Relaxed crystal structures

Mo3Si (Pm-3n), relaxed in r2SCAN+rVV10:
{"group": "Pm-3n", "cell": {"a": 4.875}, "sites": [["Mo", "6c", 0.25, 0, 0.5], ["Si", "2a", 0, 0, 0]]}

Nb3Au (Pm-3n), relaxed in r2SCAN+rVV10:
{"group": "Pm-3n", "cell": {"a": 5.203}, "sites": [["Nb", "6c", 0.25, 0, 0.5], ["Au", "2a", 0, 0, 0]]}

Nb (Pm-3n), no spin, relaxed in r2SCAN+rVV10:
{"group": "Pm-3n", "cell": {"a": 5.276}, "sites": [["Nb", "6c", 0.25, 0, 0.5], ["Nb", "2a", 0, 0, 0]]}

Nb3Pt (Pm-3n), no spin, relaxed in r2SCAN+rVV10:
{"group": "Pm-3n", "cell": {"a": 5.157}, "sites": [["Nb", "6c", 0.25, 0, 0.5], ["Pt", "2a", 0, 0, 0]]}

Nb3Te (Pm-3n), relaxed in LDA:
{"group": "Pm-3n", "cell": {"a": 5.192}, "sites": [["Nb", "6c", 0.25, 0, 0.5], ["Te", "2a", 0, 0, 0]]}

Nb3Sn (Pm-3n), relaxed in r2SCAN+rVV10:
{"group": "Pm-3n", "cell": {"a": 5.289}, "sites": [["Nb", "6c", 0.25, 0, 0.5], ["Sn", "2a", 0, 0, 0]]}

Ti3Ir (Pm-3n), relaxed in r2SCAN+rVV10:
{"group": "Pm-3n", "cell": {"a": 4.989}, "sites": [["Ti", "6c", 0.25, 0, 0.5], ["Ir", "2a", 0, 0, 0]]}

Ta3Au (Pm-3n), relaxed in r2SCAN+rVV10:
{"group": "Pm-3n", "cell": {"a": 5.193}, "sites": [["Ta", "6c", 0.25, 0, 0.5], ["Au", "2a", 0, 0, 0]]}

Nb3Ir (Pm-3n), relaxed in r2SCAN+rVV10:
{"group": "Pm-3n", "cell": {"a": 5.136}, "sites": [["Nb", "6c", 0.25, 0, 0.5], ["Ir", "2a", 0, 0, 0]]}

V3Ir (Pm-3n), relaxed in r2SCAN+rVV10:
{"group": "Pm-3n", "cell": {"a": 4.744}, "sites": [["V", "6c", 0.25, 0, 0.5], ["Ir", "2a", 0, 0, 0]]}

Mo3Os (Pm-3n), relaxed in r2SCAN+rVV10:
{"group": "Pm-3n", "cell": {"a": 4.958}, "sites": [["Mo", "6c", 0.25, 0, 0.5], ["Os", "2a", 0, 0, 0]]}

V (Pm-3n), no spin, relaxed in r2SCAN+rVV10:
{"group": "Pm-3n", "cell": {"a": 4.752}, "sites": [["V", "6c", 0.25, 0, 0.5], ["V", "2a", 0, 0, 0]]}
